Relaxed surfaces of Rb2PdH4 (P42/mnm)

Miller indices refer to the conventional cell with roughly a = 5.8 Å, c = 8.4 Å. A slab's termination, or an adsorbate's site, needn't be the most stable one. Unless it was free, the lattice is the bulk crystal's, which may come from another functional.

A (101) slab (24 H, 6 Pd and 12 Rb atoms), relaxed in r2SCAN:
42
Lattice="5.8653 0 0 0 10.3822 0 0 0 27.9992" pbc="T T F"
Rb 5.812 0.098 8.007
Rb 2.986 5.289 8.007
H 2.884 0.535 8.191
H 4.109 2.502 8.201
H 0.049 5.727 8.191
H 4.689 7.693 8.201
Pd 2.919 1.873 9.147
Pd 0.014 7.064 9.147
H 1.724 1.229 10.094
H 2.958 3.227 10.095
H 1.208 6.42 10.094
H 5.84 8.418 10.095
Rb 0.015 3.656 10.384
Rb 2.918 8.847 10.384
Rb 2.93 1.989 12.778
Rb 0.003 7.18 12.778
H 4.707 4.42 13.034
H 4.091 9.611 13.034
H 5.86 2.394 13.073
H 2.938 7.586 13.073
Pd 0 3.755 14
Pd 2.933 8.946 14
H 0.005 5.116 14.927
H 2.927 10.307 14.927
H 1.158 3.091 14.965
H 1.774 8.282 14.965
Rb 5.862 0.33 15.221
Rb 2.936 5.521 15.221
Rb 5.85 3.854 17.616
Rb 2.948 9.045 17.616
H 4.657 1.09 17.906
H 2.908 4.283 17.905
H 4.141 6.281 17.906
H 0.025 9.474 17.905
Pd 5.851 0.446 18.852
Pd 2.947 5.637 18.852
H 5.817 1.784 19.809
H 1.756 5.008 19.798
H 2.981 6.975 19.809
H 1.176 10.199 19.798
Rb 2.879 2.221 19.992
Rb 0.054 7.412 19.992

A (201) slab (32 H, 8 Pd and 16 Rb atoms), relaxed in r2SCAN:
56
Lattice="5.8653 0 0 0 18.1096 0 0 0 27.8164" pbc="T T F"
H 4.713 16.258 8.131
Rb 2.973 13.975 8.471
H 0.051 14.391 8.688
Pd 0.057 15.96 9.191
H 4.083 11.485 9.483
H 0.039 17.553 9.632
Rb 2.978 17.917 9.653
Rb 5.786 9.197 9.799
H 2.808 9.612 9.92
H 1.295 15.645 10.257
Pd 2.892 11.129 10.554
H 4.692 6.615 10.671
Rb 2.953 4.349 11.08
H 0.037 4.701 11.153
H 2.988 12.661 11.158
Rb 0.01 13.157 11.305
H 1.692 10.765 11.635
H 4.02 1.606 11.842
Pd 5.852 6.227 11.768
H 5.796 7.765 12.362
Rb 0.022 17.228 12.511
Rb 2.893 8.254 12.572
H 2.972 17.756 12.579
H 1.154 5.832 12.871
Pd 2.93 1.229 13.025
H 2.887 2.805 13.505
H 4.771 14.662 13.619
Rb 5.84 3.225 13.778
Rb 2.907 12.288 14.038
H 1.838 0.851 14.197
H 5.82 12.708 14.311
Pd 5.863 14.284 14.792
H 4.086 9.681 14.945
Rb 5.826 7.259 15.244
H 0.039 15.866 15.237
Rb 2.955 16.395 15.305
H 2.863 7.748 15.454
Pd 2.919 9.287 16.048
H 1.087 13.907 15.974
H 4.624 4.748 16.182
Rb 2.943 2.356 16.511
H 0.055 2.852 16.659
H 2.97 10.812 16.664
Rb 0.021 11.164 16.736
H 1.759 8.898 17.146
Pd 5.825 4.384 17.262
H 4.228 17.978 17.559
H 5.741 5.901 17.897
Rb 2.853 6.317 18.018
Rb 0.046 15.706 18.164
H 2.972 16.069 18.184
H 1.15 4.028 18.334
Pd 2.99 17.662 18.626
H 2.983 1.122 19.128
Rb 0.04 1.538 19.346
H 1.78 17.364 19.686

A (100) slab (16 H, 4 Pd and 8 Rb atoms), relaxed in r2SCAN:
28
Lattice="5.8653 0 0 0 8.5667 0 0 0 27.029" pbc="T T F"
H 4.69 0 8.139
Rb 2.944 2.015 9.132
Rb 2.944 6.552 9.132
H 0.012 1.65 9.218
H 0.012 6.917 9.218
Pd 0.024 0 9.251
H 1.253 0 10.371
H 4.005 4.283 10.745
H 2.911 2.637 11.988
Pd 2.911 4.283 11.979
H 2.911 5.929 11.988
Rb 5.847 2.153 12.073
Rb 5.847 6.414 12.073
H 1.815 4.283 13.208
H 4.747 0 13.821
H 5.843 1.646 15.041
Rb 2.914 2.131 14.956
Rb 2.914 6.436 14.956
H 5.843 6.921 15.041
Pd 5.843 0 15.05
H 1.072 0 16.284
H 4.186 4.283 16.658
H 2.945 2.634 17.811
Pd 2.957 4.283 17.778
H 2.945 5.933 17.811
Rb 0.011 2.269 17.897
Rb 0.011 6.298 17.897
H 1.757 4.283 18.89

A (112) slab (32 H, 8 Pd and 16 Rb atoms), relaxed in r2SCAN:
56
Lattice="8.2948 0 0 0 11.9245 0 0 0 27.2069" pbc="T T F"
H 0 4.988 8.149
H 0 7.221 8.089
H 0 10.998 8.151
Rb 1.923 9.152 9.125
Rb 6.372 9.152 9.125
Rb 1.942 3.137 9.227
Rb 6.353 3.137 9.227
Pd 0 0.21 9.314
H 1.65 0.187 9.283
H 6.645 0.187 9.283
Pd 0 6.138 9.307
H 0 7.378 10.421
H 0 1.406 10.478
H 0 4.971 10.502
H 4.147 4.422 10.808
H 4.147 8.126 10.763
H 4.147 2.084 10.886
Pd 4.147 3.285 12.011
H 2.5 9.228 12.025
Pd 4.147 9.22 12.007
H 5.795 9.228 12.025
Rb 2.089 6.287 12.128
Rb 6.206 6.287 12.128
Rb 2.081 0.265 12.181
Rb 6.214 0.265 12.181
H 4.147 2.158 13.207
H 4.147 4.468 13.157
H 4.147 10.302 13.238
H 0 1.496 14
H 0 5.276 13.969
H 0 11.111 14.05
Rb 2.066 3.389 15.026
Rb 6.229 3.389 15.026
Rb 2.058 9.291 15.079
Rb 6.237 9.291 15.079
Pd 0 0.369 15.196
H 1.647 6.35 15.182
H 6.648 6.35 15.182
Pd 0 6.358 15.2
H 0 1.57 16.321
H 0 7.453 16.444
H 0 11.156 16.398
H 4.147 2.248 16.729
H 4.147 10.607 16.705
H 4.147 8.201 16.786
Pd 4.147 3.443 17.893
H 2.497 3.467 17.924
H 5.798 3.467 17.924
Pd 4.147 9.44 17.9
Rb 2.206 0.517 17.98
Rb 6.089 0.517 17.98
Rb 2.224 6.426 18.082
Rb 6.07 6.426 18.082
H 4.147 4.58 19.056
H 4.147 8.357 19.118
H 4.147 10.591 19.058
